Relaxed structures: P-3m1 BaMg2Bi2(0001) on I41/amd BaCu2O2(001)

5 cells of BaMg2Bi2(0001) on 3 of BaCu2O2(001), with [1-100] along [110]; the film is strained by −0.6% and −4.4% in the plane and +1.9% along its normal. The learned potential PET-MAD placed the film on the substrate, for up to three pairs of terminations. DFT then relaxed up to 6 Å on each side of the interface, with the rest of the substrate held and the rest of the film rigid, and the same atoms of each slab alone.

The interface (39 Ba, 30 Bi, 48 Cu, 30 Mg and 48 O atoms), relaxed in r2SCAN+rVV10:
195
Lattice="5.6927 5.6927 0 -11.3854 5.6927 0 0 0 56" pbc="T T F"
Ba -8.54 5.625 6.539
Ba -2.847 5.625 6.539
Ba 2.846 5.625 6.539
O -0.036 0.018 6.575
Cu -0.014 1.821 6.604
O -5.729 5.711 6.575
O -0.036 5.711 6.575
Cu -5.706 7.514 6.604
Cu -0.014 7.514 6.604
O -2.853 2.892 6.955
O 2.84 2.892 6.955
O -2.853 8.584 6.955
Cu -4.212 2.893 8.148
Cu 1.48 2.893 8.148
Cu -4.212 8.586 8.148
Cu -1.497 2.895 8.154
Cu -7.19 8.588 8.154
Cu -1.497 8.588 8.154
Ba -0.006 0.007 9.179
O -5.698 2.953 9.216
O -0.005 2.953 9.216
Ba -5.698 5.7 9.179
Ba -0.005 5.7 9.179
O -5.698 8.646 9.216
O -8.543 5.698 9.257
O -2.85 5.698 9.257
O 2.843 5.698 9.257
Cu -2.848 1.444 10.415
Cu -2.848 4.246 10.403
Cu 2.845 4.246 10.403
Cu -8.54 7.136 10.415
Cu -2.848 7.136 10.415
Cu -2.848 9.939 10.403
O -2.846 2.846 11.615
O 2.846 2.846 11.615
O -2.846 8.539 11.615
Ba -5.693 2.846 11.719
Ba 0 2.846 11.719
Ba -5.693 8.539 11.719
O 0 0 11.822
O -5.693 5.693 11.822
O 0 5.693 11.822
Cu -9.962 5.693 12.972
Cu -7.116 5.693 12.972
Cu -4.269 5.693 12.972
Cu -1.423 5.693 12.972
Cu 1.423 5.693 12.972
Cu 4.27 5.693 12.972
O -8.539 5.693 14.122
O -2.846 5.693 14.122
O 2.846 5.693 14.122
Ba -2.846 2.846 14.225
Ba 2.846 2.846 14.225
Ba -2.846 8.539 14.225
O -5.693 2.846 14.329
O 0 2.846 14.329
O -5.693 8.539 14.329
Cu 0 1.423 15.479
Cu -5.693 4.269 15.479
Cu 0 4.269 15.479
Cu -5.693 7.116 15.479
Cu 0 7.116 15.479
Cu -5.693 9.962 15.479
O 0 0 16.628
O -5.693 5.693 16.628
O 0 5.693 16.628
Ba -8.539 5.693 16.732
Ba -2.846 5.693 16.732
Ba 2.846 5.693 16.732
O -2.846 2.846 16.836
O 2.846 2.846 16.836
O -2.846 8.539 16.836
Cu -4.269 2.846 17.985
Cu -1.423 2.846 17.985
Cu 1.423 2.846 17.985
Cu -7.116 8.539 17.985
Cu -4.269 8.539 17.985
Cu -1.423 8.539 17.985
O -5.693 2.846 19.135
O 0 2.846 19.135
O -5.693 8.539 19.135
Ba 0 0 19.239
Ba -5.693 5.693 19.239
Ba 0 5.693 19.239
O -8.539 5.693 19.343
O -2.846 5.693 19.343
O 2.846 5.693 19.343
Cu -2.868 1.442 20.425
Cu -2.858 4.249 20.423
Cu -8.531 4.278 20.495
Cu 2.849 4.271 20.516
Cu -8.527 7.111 20.526
Cu -2.841 7.124 20.474
O -2.888 2.847 21.558
O -2.826 8.537 21.631
O -8.525 8.543 21.683
Ba 0.012 2.858 21.75
O 5.415 5.687 21.796
O -5.449 5.759 21.829
Ba -0.065 8.545 21.764
Ba -5.68 8.551 21.791
O 0.023 5.748 21.942
Cu -7.072 5.768 22.657
Cu -10.128 5.737 22.753
Cu 1.375 5.587 23.147
Cu 4.144 5.636 23.092
Cu -4.141 5.71 23.113
Cu -1.327 5.628 23.164
O -8.585 5.825 23.657
Ba -3.11 2.775 24.055
O -0.435 2.551 24.209
O -2.744 5.495 24.302
O 2.778 5.61 24.323
Ba -2.81 8.957 24.256
O -5.812 3.279 24.414
O -5.503 8.536 24.406
Ba -8.312 8.238 24.499
Cu -5.709 10.415 24.84
Cu 0.076 4.295 24.859
Cu -5.921 5.202 24.891
Mg -0.244 1.771 25.954
Mg -2.144 5.232 26.191
Mg 2.737 5.718 26.313
Mg -5.275 7.951 26.293
Mg -5.913 3.11 26.388
Bi -7.095 5.991 27.126
Bi 0.727 4.07 27.376
Bi -5.967 10.74 27.387
Bi -3.336 2.751 27.471
Bi -2.577 7.572 27.541
Ba -7.861 8.76 29.485
Ba -4.425 5.436 29.555
Ba 0.113 6.644 29.646
Ba -3.272 10.076 29.637
Ba -0.968 2.02 29.759
Bi -6.34 3.536 31.851
Bi -1.786 4.674 31.851
Bi 2.768 5.813 31.851
Bi -9.756 6.951 31.851
Bi -5.202 8.09 31.851
Mg -3.703 2.759 32.828
Mg 0.851 3.897 32.828
Mg -7.119 6.174 32.828
Mg -2.564 7.313 32.828
Mg -5.98 10.728 32.828
Mg -6.313 3.557 34.812
Mg -1.758 4.696 34.812
Mg 2.796 5.834 34.812
Mg -9.728 6.973 34.812
Mg -5.174 8.111 34.812
Bi -3.676 2.78 35.789
Bi 0.878 3.919 35.789
Bi -7.092 6.196 35.789
Bi -2.538 7.335 35.789
Bi -5.953 10.75 35.789
Ba -1.023 2.019 38.024
Ba -4.439 5.435 38.024
Ba 0.115 6.573 38.024
Ba -7.854 8.85 38.024
Ba -3.3 9.989 38.024
Bi -6.34 3.536 40.257
Bi -1.786 4.674 40.257
Bi 2.768 5.813 40.257
Bi -9.756 6.951 40.257
Bi -5.202 8.09 40.257
Mg -3.703 2.759 41.234
Mg 0.851 3.897 41.234
Mg -7.119 6.174 41.234
Mg -2.564 7.313 41.234
Mg -5.98 10.728 41.234
Mg -6.313 3.557 43.218
Mg -1.758 4.696 43.218
Mg 2.796 5.834 43.218
Mg -9.728 6.973 43.218
Mg -5.174 8.111 43.218
Bi -3.676 2.78 44.194
Bi 0.878 3.919 44.194
Bi -7.092 6.196 44.194
Bi -2.538 7.335 44.194
Bi -5.953 10.75 44.194
Ba -1.041 1.999 46.445
Ba -4.457 5.415 46.445
Ba 0.097 6.553 46.445
Ba -7.872 8.83 46.445
Ba -3.318 9.969 46.445
Bi -6.36 3.51 48.783
Bi -1.806 4.649 48.783
Bi 2.748 5.787 48.783
Bi -9.776 6.926 48.783
Bi -5.222 8.064 48.783
Mg -3.731 2.729 49.418
Mg 0.824 3.868 49.418
Mg -7.146 6.145 49.418
Mg -2.592 7.284 49.418
Mg -6.008 10.699 49.418

The strained slab of P-3m1 BaMg2Bi2(0001) alone (15 Ba, 30 Bi and 30 Mg atoms), relaxed in r2SCAN+rVV10:
75
Lattice="5.6927 5.6927 0 -11.3854 5.6927 0 0 0 35.84" pbc="T T F"
Mg -6.333 3.612 6.523
Mg -1.779 4.749 6.524
Mg 2.774 5.888 6.523
Mg -9.75 7.027 6.525
Mg -5.195 8.164 6.523
Bi -3.7 2.825 7.163
Bi 0.855 3.964 7.168
Bi -7.115 6.24 7.165
Bi -2.56 7.377 7.16
Bi -5.977 10.795 7.159
Ba -1.055 2.056 9.503
Ba -4.468 5.472 9.503
Ba 0.085 6.611 9.504
Ba -7.884 8.887 9.504
Ba -3.331 10.026 9.504
Bi -6.39 3.552 11.751
Bi -1.836 4.69 11.751
Bi 2.718 5.829 11.751
Bi -9.806 6.967 11.751
Bi -5.252 8.106 11.751
Mg -3.753 2.775 12.728
Mg 0.801 3.913 12.728
Mg -7.169 6.19 12.728
Mg -2.615 7.329 12.728
Mg -6.03 10.744 12.728
Mg -6.363 3.573 14.712
Mg -1.809 4.712 14.712
Mg 2.746 5.85 14.712
Mg -9.778 6.989 14.712
Mg -5.224 8.127 14.712
Bi -3.727 2.797 15.688
Bi 0.828 3.935 15.688
Bi -7.142 6.212 15.688
Bi -2.588 7.351 15.688
Bi -6.004 10.766 15.688
Ba -1.073 2.035 17.924
Ba -4.489 5.451 17.924
Ba 0.065 6.589 17.924
Ba -7.905 8.867 17.924
Ba -3.35 10.005 17.924
Bi -6.39 3.552 20.157
Bi -1.836 4.69 20.157
Bi 2.718 5.829 20.157
Bi -9.806 6.967 20.157
Bi -5.252 8.106 20.157
Mg -3.753 2.775 21.133
Mg 0.801 3.913 21.133
Mg -7.169 6.19 21.133
Mg -2.615 7.329 21.133
Mg -6.03 10.744 21.133
Mg -6.363 3.573 23.117
Mg -1.809 4.712 23.117
Mg 2.746 5.85 23.117
Mg -9.778 6.989 23.117
Mg -5.224 8.127 23.117
Bi -3.727 2.797 24.094
Bi 0.828 3.935 24.094
Bi -7.142 6.212 24.094
Bi -2.588 7.351 24.094
Bi -6.004 10.766 24.094
Ba -1.091 2.015 26.344
Ba -4.507 5.431 26.344
Ba 0.047 6.569 26.344
Ba -7.923 8.846 26.344
Ba -3.369 9.985 26.344
Bi -6.41 3.526 28.683
Bi -1.856 4.665 28.683
Bi 2.698 5.803 28.683
Bi -9.826 6.942 28.683
Bi -5.272 8.08 28.683
Mg -3.781 2.745 29.317
Mg 0.773 3.884 29.317
Mg -7.196 6.161 29.317
Mg -2.642 7.3 29.317
Mg -6.058 10.715 29.317
